Relaxed structures: Fm-3m NaBr(100) on Cmcm Sr3Sn2O7(100)

2 cells of NaBr(100) on 1 of Sr3Sn2O7(100), with [010] along [001]; the film is strained by −1.7% and −3.1% in the plane and +1.1% along its normal. The learned potential PET-MAD placed the film on the substrate, for up to three pairs of terminations. DFT then relaxed up to 6 Å on each side of the interface, with the rest of the substrate held and the rest of the film rigid, and the same atoms of each slab alone.

The interface (14 Br, 14 Na, 28 O, 8 Sn and 12 Sr atoms), relaxed in r2SCAN+rVV10:
76
Lattice="5.7091 0 0 0 5.7909 0 0 0 53.76" pbc="T T F"
O 1.438 1.78 7.421
O 4.27 4.007 7.421
Sr 4.271 1.554 7.642
Sr 1.43 4.234 7.643
O 5.701 0.005 9.165
O 2.845 5.782 9.179
Sn 1.426 1.437 9.42
Sn 4.282 4.35 9.421
O 0.005 2.9 9.73
O 2.86 2.887 9.738
O 1.421 1.052 11.44
Sr 1.431 4.325 11.449
O 4.282 4.738 11.439
Sr 4.281 1.466 11.45
O 0 2.896 13.16
O 2.854 2.896 13.16
Sn 1.427 1.442 13.456
Sn 4.282 4.349 13.456
O 0 0 13.698
O 2.854 0 13.698
Sr 4.282 1.51 15.271
Sr 1.427 4.281 15.271
O 1.427 1.758 15.482
O 4.282 4.033 15.482
O 4.282 1.137 17.654
O 1.427 4.654 17.654
Sr 1.427 1.386 17.865
Sr 4.282 4.405 17.865
O 0 2.896 19.438
O 2.854 2.896 19.438
Sn 4.282 1.453 19.68
Sn 1.427 4.338 19.68
O 0 0 19.976
O 2.854 0 19.976
Sr 1.482 1.443 21.684
O 4.227 1.819 21.7
O 1.373 3.973 21.7
Sr 4.336 4.351 21.685
O 0.143 0.175 23.451
O 2.998 5.617 23.451
Sn 4.245 1.46 23.724
Sn 1.391 4.333 23.725
O 2.629 2.701 23.913
O 5.484 3.091 23.914
Sr 1.274 1.351 25.5
Sr 4.129 4.443 25.5
O 4.327 1.164 25.744
O 1.473 4.628 25.744
Na 4.246 1.388 28.093
Na 1.392 4.405 28.098
Br 1.398 1.504 28.511
Br 4.253 4.289 28.51
Br 4.245 1.439 31.351
Na 1.39 1.462 31.446
Na 4.244 4.337 31.446
Br 1.39 4.357 31.35
Br 1.388 1.45 34.367
Na 4.243 1.45 34.367
Na 1.388 4.345 34.367
Br 4.243 4.345 34.367
Na 1.388 1.45 37.344
Br 4.243 1.45 37.344
Br 1.388 4.345 37.344
Na 4.243 4.345 37.344
Br 1.388 1.45 40.321
Na 4.243 1.45 40.321
Na 1.388 4.345 40.321
Br 4.243 4.345 40.321
Br 4.249 1.449 43.278
Na 1.398 1.454 43.317
Br 1.395 4.345 43.278
Na 4.253 4.349 43.317
Na 4.249 1.45 46.199
Na 1.394 4.345 46.199
Br 1.394 1.448 46.345
Br 4.249 4.343 46.345

The strained slab of Fm-3m NaBr(100) alone (14 Br and 14 Na atoms), relaxed in r2SCAN+rVV10:
28
Lattice="5.7091 0 0 0 5.7909 0 0 0 32" pbc="T T F"
Br 1.392 1.449 6.998
Br 4.247 4.344 6.998
Na 4.246 1.45 7.144
Na 1.392 4.345 7.144
Na 1.389 1.45 10.029
Na 4.243 4.345 10.029
Br 4.243 1.449 10.067
Br 1.389 4.344 10.067
Br 1.385 1.449 13.023
Na 4.24 1.449 13.023
Na 1.385 4.345 13.023
Br 4.24 4.345 13.023
Na 1.385 1.449 16.001
Br 4.24 1.449 16.001
Br 1.385 4.345 16.001
Na 4.24 4.345 16.001
Br 1.385 1.449 18.978
Na 4.24 1.449 18.978
Na 1.385 4.345 18.978
Br 4.24 4.345 18.978
Br 4.246 1.449 21.935
Br 1.392 4.344 21.935
Na 1.395 1.453 21.974
Na 4.25 4.349 21.974
Na 4.246 1.45 24.856
Na 1.391 4.345 24.856
Br 1.391 1.448 25.002
Br 4.246 4.343 25.002
